Relaxed structures from a DFT study of interstitial H in amorphous In-Ga-Zn oxide (In:Ga:Zn = 4:2:3)

They can include metastable forms and reference structures, such as a clean host or a free molecule. Learned potentials proposed many of the starting structures, and made any amorphous part.

A periodic cell (Ga16HIn32O96Zn24, charge +1), relaxed in r2SCAN:
169
Lattice="13.0345 0 0 0 13.0345 0 0 0 13.0345" pbc="T T T"
Zn 8.812 0.036 0.002
In 11.679 2.648 0.045
In 12.528 6.434 0.123
O 10.768 7.702 0.294
In 8.242 4.17 0.383
O 12.787 4.399 0.386
H 3.051 3.219 0.541
O 0.14 1.202 0.591
O 5.778 0.253 0.761
O 7.643 8.45 0.837
O 8.16 11.454 0.928
O 6.305 3.36 0.964
In 3.272 5.755 0.981
Zn 9.083 7.043 0.957
Zn 1.647 8.608 1.338
In 12.024 12.494 1.345
O 8.357 1.272 1.512
O 4.81 9.958 1.48
O 3.092 1.041 1.568
Ga 6.597 1.631 1.62
Zn 11.399 9.026 1.594
In 6.183 11.464 1.727
O 12.995 7.624 1.836
O 12.465 10.548 1.761
Ga 1.336 1.147 1.987
O 11.155 2.877 2.098
O 8.653 5.447 2.06
O 2.986 7.373 2.205
O 2.094 10.201 2.242
O 3.45 4.208 2.33
Zn 5.301 3.91 2.594
Zn 7.802 8.927 2.74
Zn 9.208 11.285 2.685
O 9.846 9.338 2.789
O 0.513 12.781 2.929
In 9.751 1.654 2.978
O 10.516 12.679 3.01
Zn 12.546 3.623 3.069
O 5.686 1.931 3.216
O 1.105 2.462 3.233
Zn 3.731 10.367 3.221
Ga 0.737 10.91 3.239
Zn 4.111 0.718 3.279
O 7.401 10.746 3.363
O 4.915 11.981 3.438
Ga 7.848 5.637 3.692
In 0.114 6.934 3.787
O 6.237 4.801 4.017
O 0.56 4.95 4.014
O 7.598 7.487 3.965
Ga 3.33 7.606 3.983
O 8.434 2.832 4.213
In 2.511 3.95 4.182
O 4.463 8.946 4.496
O 12.681 9.981 4.522
In 10.73 9.24 4.701
O 2.159 11 4.734
O 3.003 0.906 4.848
Zn 1.015 1.158 4.773
O 10.85 1.784 4.827
O 11.365 7.263 4.754
O 1.619 7.881 4.777
Zn 6.185 11.198 4.774
O 3.401 5.978 4.885
In 6.467 2.55 5.083
In 11.127 12.777 5.247
Ga 9.848 3.276 5.349
O 8.718 5.404 5.307
O 9.899 11.035 5.281
O 4.232 3.334 5.358
O 11.214 4.542 5.367
Ga 7.584 7.96 5.746
Zn 3.305 12.191 5.656
O 0.014 0.02 5.905
O 1.439 2.983 5.867
In 5.133 5.292 5.866
Ga 10.324 6.2 5.872
In 1.242 9.594 5.925
O 7.105 9.746 6.069
O 6.923 0.846 6.25
In 0.004 4.354 6.346
O 4.998 11.415 6.334
O 9.379 8.004 6.356
Zn 2.484 6.72 6.622
O 6.11 7.168 6.577
In 5.015 9.194 6.595
In 3.152 2.089 6.78
O 6.457 3.844 6.772
In 8.685 10.963 6.939
O 2.946 8.664 7.021
O 9.254 3.188 7.103
Zn 8.092 4.962 7.174
O 0.799 6.04 7.206
O 10.181 12.954 7.207
O 2.888 0.012 7.461
O 3.903 5.644 7.625
O 0.423 10.482 7.599
In 8.501 1.225 7.673
O 9.998 5.764 7.678
In 0.946 12.46 7.69
In 5.609 12.901 7.713
O 4.82 1.899 8.127
O 12.257 3.895 8.286
Ga 9.896 8.032 8.262
O 7.685 12.245 8.302
O 11.728 7.971 8.36
Ga 10.425 3.93 8.461
O 9.308 9.827 8.509
Ga 6.05 3.354 8.605
O 2.264 2.75 8.723
Ga 11.123 0.358 8.796
O 7.048 5.14 8.822
O 5.117 9.354 8.761
Zn 2.878 4.61 8.945
O 12.92 0.656 8.964
In 5.279 6.307 9.137
In 12.987 6.406 9.144
In 3.016 8.94 9.101
Zn 12.818 9.441 9.054
O 10.136 1.855 9.153
O 7.248 2.053 9.223
Zn 0.36 2.591 9.23
O 1.177 8.11 9.672
O 5.067 12.539 9.701
Zn 3.664 1.854 9.82
O 4.761 4.179 9.843
O 2.298 10.759 9.885
O 9.396 7.498 9.963
In 8.735 11.313 10.036
O 10.689 12.067 9.95
O 9.691 4.281 10.07
O 1.453 5.181 10.095
O 3.708 7.221 10.086
Ga 6.047 9.147 10.329
In 8.306 5.777 10.423
O 6.621 7.329 10.446
Ga 3.471 12.011 10.425
Zn 6.388 0.64 10.635
In 8.825 2.425 10.742
O 12.316 9.804 10.903
O 2.604 0.584 11.002
O 7.236 10.324 11.019
O 12.14 6.648 11.125
O 8.182 0.319 11.206
O 0.057 2.51 11.233
Zn 2.148 7.232 11.202
In 10.822 8.318 11.221
O 4.981 1.797 11.424
O 7.342 3.834 11.486
Zn 1.109 10.332 11.548
Zn 0.701 0.673 11.586
Ga 11.4 11.446 11.556
O 9.896 10.202 11.765
In 5.305 3.827 11.944
In 1.188 4.192 11.868
O 5.106 8.884 11.933
O 0.136 11.95 12.049
O 3.879 11.581 12.206
O 8.169 6.132 12.509
O 2.256 9.074 12.53
O 9.706 2.878 12.617
In 6.323 7.306 12.619
O 3.096 3.625 12.686
Zn 8.212 9.969 12.722
In 3.948 0.561 12.802
O 1.668 6.205 12.759
O 10.727 12.799 12.81
O 5.046 5.721 12.949
Ga 3.925 9.877 12.928

A periodic cell (Ga16HIn32O96Zn24, charge +1), relaxed in HSE06:
169
Lattice="13.0345 0 0 0 13.0345 0 0 0 13.0345" pbc="T T T"
Zn 8.8 0.027 0.002
In 11.681 2.693 0.069
In 12.547 6.455 0.119
O 12.782 4.43 0.336
O 10.781 7.698 0.288
In 8.239 4.165 0.372
H 3.026 3.198 0.512
O 0.088 1.209 0.609
O 5.755 0.265 0.811
O 7.646 8.427 0.823
Zn 9.089 7.025 0.928
O 8.128 11.443 0.92
O 6.314 3.365 0.975
In 3.275 5.736 0.98
Zn 1.676 8.588 1.358
In 12.007 12.489 1.36
O 3.062 1.053 1.545
O 8.353 1.27 1.519
O 4.811 9.978 1.477
Ga 6.6 1.644 1.637
Zn 11.405 9.02 1.599
In 6.175 11.472 1.741
O 13.004 7.61 1.847
O 12.454 10.556 1.775
Ga 1.311 1.159 1.982
O 8.638 5.439 2.043
O 11.144 2.914 2.112
O 3.018 7.352 2.208
O 2.087 10.181 2.265
O 3.453 4.226 2.355
Zn 5.303 3.913 2.613
Zn 7.81 8.926 2.726
Zn 9.196 11.291 2.668
O 9.854 9.354 2.794
O 0.514 12.776 2.909
In 9.747 1.676 2.968
O 10.493 12.697 3.019
O 5.69 1.941 3.231
O 1.094 2.466 3.235
Zn 12.518 3.612 3.153
Zn 3.729 10.369 3.223
Ga 0.732 10.909 3.238
Zn 4.108 0.726 3.259
O 7.395 10.744 3.357
O 4.911 11.984 3.446
Ga 7.853 5.639 3.685
In 0.111 6.937 3.8
O 6.242 4.819 4.026
O 0.568 4.966 4.028
O 7.634 7.487 3.963
Ga 3.333 7.598 3.988
O 8.424 2.82 4.215
In 2.504 3.96 4.191
O 4.451 8.948 4.506
O 12.702 9.951 4.518
In 10.75 9.255 4.688
O 2.151 11.018 4.744
O 3.011 0.915 4.838
Zn 1.029 1.154 4.766
O 10.834 1.806 4.81
O 11.364 7.276 4.758
O 1.621 7.873 4.779
Zn 6.176 11.187 4.773
O 3.406 5.983 4.904
In 6.471 2.555 5.092
In 11.088 12.812 5.247
Ga 9.834 3.301 5.342
O 8.747 5.369 5.283
O 9.93 11.028 5.313
O 4.224 3.346 5.365
O 11.235 4.537 5.364
Ga 7.589 7.969 5.737
Zn 3.315 12.202 5.656
O 13.015 0.023 5.865
O 1.441 2.995 5.865
In 5.133 5.295 5.871
Ga 10.329 6.196 5.865
In 1.266 9.595 5.912
O 7.111 9.751 6.067
O 6.927 0.864 6.264
In 0.006 4.347 6.375
O 9.372 7.984 6.368
O 5.004 11.418 6.35
O 6.112 7.177 6.539
Zn 2.487 6.711 6.63
In 5.023 9.185 6.595
In 3.149 2.089 6.772
O 6.453 3.851 6.77
In 8.69 10.952 6.939
O 2.956 8.659 7.02
O 9.253 3.179 7.096
Zn 8.098 4.956 7.173
O 0.805 6.023 7.237
O 10.168 12.972 7.204
O 2.839 0.03 7.436
O 3.919 5.643 7.64
O 0.469 10.486 7.589
In 0.907 12.479 7.635
In 8.498 1.229 7.679
O 10.003 5.745 7.663
In 5.631 12.904 7.709
O 4.818 1.894 8.11
O 12.238 3.817 8.255
Ga 9.908 8.03 8.258
O 7.694 12.235 8.292
O 11.737 7.972 8.371
Ga 10.422 3.919 8.451
O 9.318 9.824 8.499
Ga 6.044 3.349 8.597
O 2.27 2.735 8.718
Ga 11.1 0.356 8.802
O 7.041 5.143 8.822
O 5.125 9.345 8.754
O 12.895 0.639 8.934
Zn 2.87 4.593 8.937
Zn 12.825 9.457 9.04
In 3.031 8.939 9.086
O 10.105 1.842 9.159
O 7.24 2.055 9.217
Zn 0.362 2.569 9.237
In 5.264 6.272 9.177
In 13.03 6.455 9.169
O 1.198 8.14 9.689
O 5.053 12.573 9.683
Zn 3.662 1.825 9.81
O 4.767 4.168 9.85
O 2.343 10.732 9.916
O 9.411 7.486 9.954
In 8.734 11.292 10.023
O 10.665 12.071 9.959
O 9.674 4.272 10.052
O 1.431 5.158 10.073
O 3.711 7.233 10.088
Ga 6.044 9.126 10.324
In 8.313 5.775 10.406
O 6.617 7.313 10.448
Ga 3.486 12.008 10.434
Zn 6.383 0.663 10.628
In 8.821 2.425 10.747
O 12.307 9.809 10.891
O 2.61 0.567 11.021
O 7.236 10.31 10.99
O 12.162 6.679 11.131
O 8.17 0.34 11.214
O 0.078 2.512 11.245
In 10.826 8.317 11.213
Zn 2.188 7.315 11.253
O 4.967 1.8 11.446
O 7.337 3.81 11.495
Zn 1.107 10.339 11.533
Zn 0.699 0.675 11.609
Ga 11.389 11.435 11.556
O 9.888 10.176 11.745
In 1.186 4.212 11.85
In 5.31 3.819 11.949
O 5.125 8.871 11.941
O 0.123 11.95 12.039
O 3.925 11.585 12.204
O 8.166 6.113 12.486
O 2.271 9.089 12.543
O 9.718 2.893 12.613
In 6.328 7.286 12.614
O 3.082 3.657 12.692
Zn 8.2 9.966 12.707
In 3.954 0.551 12.811
O 1.685 6.217 12.759
O 10.706 12.726 12.838
O 5.045 5.714 12.942
Ga 3.948 9.881 12.92

A periodic cell (Ga16In32O96Zn24), relaxed in r2SCAN:
168
Lattice="13.0345 0 0 0 13.0345 0 0 0 13.0345" pbc="T T T"
In 11.692 2.698 0.018
O 5.117 5.749 0.009
In 12.537 6.435 0.082
O 10.775 7.722 0.275
In 8.214 4.216 0.363
O 12.836 4.412 0.362
O 0.134 1.226 0.597
O 5.778 0.287 0.755
O 7.652 8.481 0.829
In 3.24 5.545 0.915
O 8.15 11.464 0.911
O 6.342 3.362 0.989
Zn 9.093 7.072 0.952
Zn 1.711 8.496 1.313
In 12.033 12.516 1.338
O 8.371 1.236 1.536
O 4.818 9.975 1.477
O 3.081 0.894 1.624
Ga 6.619 1.64 1.632
Zn 11.424 9.026 1.583
O 12.468 10.565 1.734
In 6.174 11.499 1.724
O 12.981 7.615 1.824
Ga 1.342 1.161 1.984
O 11.162 2.909 2.079
O 8.656 5.478 2.056
O 2.974 7.223 2.169
O 2.09 10.09 2.264
O 3.492 4.197 2.439
Zn 5.33 3.916 2.595
Zn 7.806 8.963 2.727
Zn 9.216 11.309 2.656
O 9.859 9.36 2.773
O 0.52 12.771 2.92
In 9.777 1.675 2.966
O 10.529 12.691 3.008
Zn 12.564 3.625 3.058
O 5.713 1.913 3.236
O 1.103 2.454 3.248
Zn 3.73 10.356 3.225
Ga 0.743 10.894 3.198
Zn 4.126 0.719 3.301
O 7.416 10.783 3.354
O 4.919 11.97 3.453
Ga 7.847 5.666 3.685
In 0.122 6.926 3.766
O 7.591 7.519 3.94
Ga 3.327 7.56 3.926
O 6.261 4.797 4.037
O 0.556 4.944 4.037
O 8.465 2.839 4.227
In 2.521 3.944 4.218
O 4.455 8.905 4.467
O 12.685 10.008 4.514
O 11.374 7.274 4.741
O 1.626 7.884 4.749
In 10.739 9.252 4.685
O 2.182 11.008 4.71
Zn 1.029 1.155 4.776
O 10.896 1.788 4.81
Zn 6.202 11.212 4.775
O 3.016 0.914 4.87
O 3.397 5.977 4.91
In 6.481 2.563 5.091
In 11.151 12.778 5.241
O 8.693 5.484 5.319
O 9.916 11.046 5.284
O 4.253 3.331 5.398
Ga 9.883 3.254 5.359
O 11.201 4.556 5.352
Ga 7.602 7.957 5.729
Zn 3.313 12.19 5.659
O 0.034 0.017 5.912
O 1.445 2.989 5.882
In 5.137 5.296 5.873
Ga 10.331 6.215 5.862
In 1.256 9.605 5.897
O 7.114 9.748 6.05
O 6.931 0.849 6.253
In 0.004 4.371 6.33
O 9.396 8.035 6.345
O 5.008 11.408 6.335
Zn 2.475 6.734 6.604
O 6.123 7.177 6.559
In 5.016 9.177 6.56
In 3.163 2.087 6.797
O 6.475 3.853 6.78
In 8.685 10.966 6.925
O 2.944 8.681 7.01
O 9.259 3.2 7.098
Zn 8.101 4.986 7.167
O 0.778 6.072 7.186
O 10.198 12.99 7.199
O 2.908 0.002 7.469
O 3.901 5.681 7.622
O 0.46 10.489 7.593
In 8.503 1.234 7.678
O 10.018 5.786 7.671
In 0.961 12.473 7.706
In 5.607 12.9 7.719
O 4.838 1.89 8.137
O 12.239 3.85 8.231
Ga 9.909 8.047 8.25
O 7.696 12.251 8.293
O 11.74 8.004 8.357
Ga 10.425 3.94 8.462
O 9.327 9.848 8.498
Ga 6.058 3.365 8.602
O 2.284 2.758 8.714
O 5.131 9.325 8.735
Ga 11.136 0.394 8.793
O 7.06 5.178 8.809
Zn 2.878 4.638 8.944
O 12.934 0.683 8.964
In 5.279 6.326 9.134
In 13.008 6.446 9.149
In 3.025 8.961 9.088
Zn 12.828 9.469 9.053
O 10.126 1.871 9.166
O 7.258 2.071 9.222
Zn 0.38 2.644 9.238
O 1.189 8.147 9.69
O 5.092 12.511 9.709
Zn 3.676 1.907 9.836
O 4.771 4.197 9.794
O 9.382 7.527 9.945
O 2.328 10.783 9.9
O 10.704 12.089 9.937
O 1.37 5.111 10.021
In 8.75 11.331 10.022
O 9.681 4.304 10.064
O 3.691 7.224 10.081
Ga 6.049 9.163 10.316
In 8.296 5.805 10.422
O 6.608 7.345 10.46
Ga 3.485 12.051 10.457
Zn 6.388 0.637 10.646
In 8.803 2.458 10.749
O 12.319 9.829 10.901
O 2.605 0.626 11.002
O 7.244 10.34 10.994
O 12.107 6.673 11.096
O 8.189 0.333 11.2
O 0.051 2.531 11.229
In 10.812 8.342 11.207
Zn 2.191 7.349 11.261
O 5.002 1.81 11.404
O 7.298 3.87 11.479
Zn 1.114 10.368 11.547
Ga 11.405 11.468 11.547
Zn 0.698 0.707 11.575
O 9.893 10.225 11.743
In 5.231 3.873 11.942
In 1.293 4.177 11.856
O 5.1 8.931 11.917
O 0.14 11.982 12.037
O 3.876 11.654 12.243
O 8.188 6.171 12.499
O 2.272 9.118 12.522
O 9.694 2.906 12.623
O 3.175 3.779 12.588
In 6.308 7.344 12.639
O 1.649 6.279 12.742
Zn 8.209 9.988 12.701
In 3.929 0.677 12.822
O 10.725 12.797 12.808
Ga 3.933 9.936 12.923
Zn 8.814 0.048 13.029

A periodic cell (Ga16HIn32O96Zn24, charge -1), relaxed in r2SCAN:
169
Lattice="13.0345 0 0 0 13.0345 0 0 0 13.0345" pbc="T T T"
Zn 8.889 0.095 0.024
O 12.698 4.089 0.237
In 8.19 4.146 0.389
O 0.428 1.136 0.459
In 12.459 6.258 0.472
O 10.766 7.74 0.47
O 5.802 0.237 0.758
O 7.687 8.478 0.819
O 8.209 11.519 0.939
O 6.28 3.334 1.002
In 3.243 5.562 0.951
Zn 9.104 6.992 1.009
Zn 1.742 8.613 1.358
O 8.369 1.335 1.534
O 4.793 9.988 1.472
In 11.943 12.884 1.545
Ga 6.592 1.609 1.642
Zn 11.511 9.177 1.637
O 3.193 0.961 1.655
In 6.2 11.458 1.728
O 12.356 10.877 1.752
O 11.388 2.089 1.856
O 0.02 7.908 1.872
Ga 1.452 1.284 1.955
O 8.671 5.354 2.074
O 3.02 7.295 2.162
O 2.067 10.304 2.187
Zn 12.584 3.612 2.289
O 12.114 5.427 2.443
O 3.498 4.272 2.517
Zn 5.316 3.894 2.629
Zn 7.894 8.915 2.714
Zn 9.209 11.314 2.724
O 9.887 9.409 2.801
In 9.73 1.75 3.041
O 0.576 12.979 3.013
O 1.081 2.679 3.122
Zn 3.686 10.393 3.219
Ga 0.704 11.05 3.155
O 10.408 12.751 3.164
Zn 4.156 0.707 3.348
O 5.734 1.905 3.271
O 7.406 10.712 3.35
O 4.94 11.965 3.455
Ga 7.872 5.558 3.701
In 0.017 6.771 3.682
O 7.513 7.41 3.819
Ga 3.289 7.572 3.937
O 6.265 4.738 4.089
O 8.471 2.949 4.253
In 2.511 3.989 4.28
H 0.907 5.181 4.503
O 4.384 8.944 4.487
O 12.678 10.176 4.477
Zn 0.965 1.219 4.693
O 1.55 7.802 4.739
In 10.776 9.331 4.701
O 2.182 11.017 4.715
Zn 6.158 11.159 4.767
O 2.977 0.939 4.855
O 10.867 1.96 4.859
O 3.436 6.013 4.949
O 11.591 7.424 5
In 6.491 2.606 5.112
O 8.814 5.412 5.292
In 11.099 12.889 5.282
Ga 9.891 3.48 5.401
O 9.921 11.115 5.373
O 4.228 3.359 5.457
O 11.252 4.756 5.63
Ga 7.548 7.98 5.571
Zn 3.296 12.202 5.667
In 1.204 9.573 5.814
O 0.003 0.074 5.892
O 1.386 2.959 5.853
In 5.156 5.32 5.933
Ga 10.299 6.448 5.905
O 9.334 8.244 5.997
O 7.005 9.737 6.003
O 6.936 0.865 6.238
O 4.978 11.412 6.353
In 0.023 4.355 6.484
O 6.143 7.179 6.465
Zn 2.455 6.769 6.574
In 4.966 9.145 6.586
In 3.142 2.052 6.791
O 6.521 3.874 6.811
In 8.646 10.738 6.914
O 2.893 8.674 7.04
O 10.249 0.085 7.23
O 9.303 3.238 7.176
Zn 8.108 5.052 7.271
O 1.046 5.834 7.507
O 0.374 10.408 7.542
O 2.865 13.026 7.469
In 8.506 1.192 7.63
In 0.934 12.382 7.614
O 3.94 5.729 7.682
O 9.665 6.232 7.678
In 5.643 12.879 7.712
O 4.846 1.852 8.12
O 7.765 12.165 8.241
O 12.245 3.824 8.364
Ga 9.899 7.914 8.503
O 11.748 7.855 8.469
O 9.275 9.682 8.539
O 2.279 2.818 8.646
Ga 6.072 3.328 8.616
Ga 10.473 3.566 8.627
Zn 2.579 4.765 8.715
Ga 11.174 0.336 8.821
O 5.128 9.243 8.758
O 12.965 0.604 8.903
O 6.998 5.124 8.906
Zn 12.817 9.397 9.045
In 3.031 8.859 9.147
O 7.284 2.005 9.186
Zn 0.442 2.504 9.199
O 10.185 1.807 9.319
In 5.178 6.167 9.351
In 12.974 6.393 9.399
O 5.168 12.402 9.686
Zn 3.721 2.058 9.839
O 4.742 4.037 9.846
O 1.18 8.117 9.78
O 2.378 10.739 9.847
O 10.727 12.017 9.928
O 9.622 4.278 10.029
In 8.786 11.284 10.026
O 1.418 5.14 10.196
O 9.44 7.51 10.248
O 3.655 7.184 10.253
Ga 6.08 9.122 10.324
Ga 3.511 12.039 10.387
In 8.278 5.786 10.491
O 6.6 7.296 10.504
Zn 6.384 0.515 10.693
In 8.694 2.426 10.777
O 2.708 0.65 10.9
O 12.311 9.772 10.889
O 7.315 10.272 11.001
O 0.093 2.4 11.12
O 8.199 0.277 11.218
O 5.07 1.748 11.438
O 12.179 6.624 11.392
Zn 2.084 7.214 11.381
O 7.26 3.85 11.505
In 10.909 8.311 11.458
Zn 1.142 10.273 11.469
Zn 0.86 0.623 11.551
Ga 11.476 11.485 11.571
O 0.216 11.925 11.836
In 1.27 4.06 11.933
O 5.153 8.954 11.939
O 9.977 10.303 11.871
In 5.204 3.814 12.007
O 3.859 11.649 12.198
O 2.296 9.079 12.52
O 9.658 2.884 12.582
O 8.15 6.113 12.576
O 10.86 0.029 12.747
In 11.642 2.312 12.743
O 3.172 3.69 12.667
In 6.311 7.34 12.686
Zn 8.267 10.004 12.747
In 3.942 0.645 12.819
O 1.559 6.132 12.902
Ga 3.934 9.937 12.902
O 5.089 5.745 13.028

A periodic cell (Ga16HIn32O96Zn24, charge -1), relaxed in HSE06:
169
Lattice="13.0345 0 0 0 13.0345 0 0 0 13.0345" pbc="T T T"
Zn 8.885 0.096 0.021
O 12.706 4.099 0.227
In 8.191 4.133 0.384
O 0.409 1.133 0.472
In 12.484 6.268 0.48
O 10.776 7.729 0.472
O 5.799 0.246 0.8
O 7.694 8.46 0.799
O 8.187 11.517 0.931
O 6.285 3.34 1.014
In 3.253 5.566 0.956
Zn 9.108 6.974 0.985
Zn 1.758 8.616 1.377
O 8.371 1.351 1.536
O 4.796 10.007 1.468
O 3.185 0.96 1.637
Zn 11.512 9.177 1.644
In 11.934 12.892 1.554
Ga 6.598 1.623 1.659
In 6.195 11.464 1.74
O 12.337 10.892 1.769
O 11.38 2.101 1.855
O 0.026 7.913 1.876
Ga 1.449 1.277 1.954
O 8.663 5.339 2.063
O 3.036 7.293 2.173
O 2.055 10.307 2.207
Zn 12.596 3.613 2.283
O 12.159 5.437 2.438
O 3.495 4.295 2.53
Zn 5.309 3.893 2.643
Zn 7.895 8.919 2.694
Zn 9.201 11.321 2.706
O 9.886 9.425 2.803
In 9.729 1.763 3.037
O 0.573 12.979 3.004
O 1.094 2.677 3.113
Zn 3.678 10.4 3.222
Ga 0.689 11.052 3.159
O 10.389 12.766 3.172
Zn 4.155 0.714 3.337
O 5.741 1.912 3.287
O 7.401 10.714 3.344
O 4.934 11.967 3.46
Ga 7.866 5.556 3.688
In 0.011 6.789 3.688
O 7.497 7.404 3.788
Ga 3.288 7.568 3.948
O 6.266 4.736 4.099
O 8.471 2.948 4.256
In 2.507 3.995 4.284
H 0.913 5.192 4.511
O 4.367 8.949 4.499
O 12.688 10.145 4.473
Zn 0.97 1.224 4.687
O 1.548 7.799 4.747
In 10.776 9.347 4.692
O 2.172 11.03 4.733
O 10.851 1.975 4.849
Zn 6.144 11.15 4.764
O 2.98 0.948 4.85
O 3.436 6.017 4.962
O 11.571 7.432 4.98
In 6.504 2.619 5.116
O 8.813 5.416 5.276
In 11.063 12.919 5.288
Ga 9.886 3.493 5.404
O 9.945 11.117 5.418
O 4.213 3.368 5.464
Ga 7.529 7.974 5.535
O 11.245 4.767 5.649
Zn 3.3 12.213 5.672
In 1.218 9.574 5.807
O 13.004 0.078 5.858
O 1.382 2.976 5.851
In 5.145 5.316 5.939
Ga 10.281 6.465 5.887
O 9.31 8.264 5.936
O 6.988 9.728 5.993
O 6.94 0.889 6.25
O 6.131 7.177 6.434
O 4.982 11.421 6.367
In 0.011 4.355 6.492
Zn 2.45 6.76 6.582
In 4.963 9.135 6.587
In 3.135 2.054 6.786
O 6.509 3.879 6.813
In 8.637 10.682 6.903
O 2.902 8.665 7.047
O 10.252 0.136 7.232
O 9.295 3.24 7.175
Zn 8.105 5.054 7.275
O 2.815 0.007 7.448
O 1.036 5.824 7.517
O 0.409 10.414 7.535
In 8.502 1.192 7.631
In 0.894 12.401 7.565
O 3.944 5.716 7.696
O 9.636 6.277 7.653
In 5.664 12.882 7.704
O 4.843 1.841 8.109
O 7.785 12.14 8.214
O 12.233 3.755 8.33
O 11.76 7.841 8.495
Ga 9.916 7.901 8.539
O 9.282 9.659 8.532
O 2.282 2.804 8.643
Ga 6.069 3.318 8.612
Ga 10.469 3.541 8.623
Zn 2.554 4.751 8.7
Ga 11.159 0.34 8.832
O 5.138 9.232 8.753
O 12.946 0.588 8.888
O 6.993 5.12 8.912
Zn 12.825 9.4 9.031
In 3.049 8.852 9.141
O 7.285 2.001 9.179
Zn 0.442 2.485 9.209
O 10.171 1.804 9.335
In 5.168 6.136 9.37
In 13.009 6.426 9.433
O 5.17 12.422 9.667
Zn 3.72 2.041 9.836
O 1.202 8.135 9.793
O 4.758 4.02 9.858
O 2.424 10.711 9.878
O 10.704 12.019 9.932
O 9.607 4.278 10.004
In 8.784 11.267 10.001
O 1.388 5.106 10.185
O 3.663 7.184 10.248
O 9.46 7.489 10.274
Ga 6.085 9.097 10.319
Ga 3.533 12.033 10.391
In 8.277 5.778 10.488
O 6.595 7.275 10.503
Zn 6.383 0.538 10.68
In 8.693 2.428 10.778
O 2.719 0.629 10.919
O 12.305 9.773 10.875
O 7.33 10.25 10.971
O 0.104 2.394 11.138
O 8.192 0.295 11.221
O 12.207 6.648 11.412
Zn 2.121 7.265 11.417
O 5.062 1.745 11.46
O 7.255 3.825 11.517
In 10.925 8.312 11.471
Zn 1.143 10.273 11.452
Zn 0.867 0.615 11.576
Ga 11.467 11.483 11.57
O 0.204 11.918 11.83
In 1.274 4.071 11.937
O 5.176 8.941 11.943
O 9.987 10.291 11.874
In 5.202 3.806 12.017
O 3.911 11.645 12.192
O 2.312 9.093 12.536
O 9.673 2.902 12.567
O 8.142 6.088 12.564
O 3.172 3.722 12.663
In 6.321 7.322 12.68
Zn 8.263 10.006 12.733
O 10.858 0.023 12.763
In 3.963 0.62 12.828
In 11.648 2.325 12.752
O 1.579 6.14 12.904
Ga 3.959 9.934 12.893
O 5.09 5.745 13.026
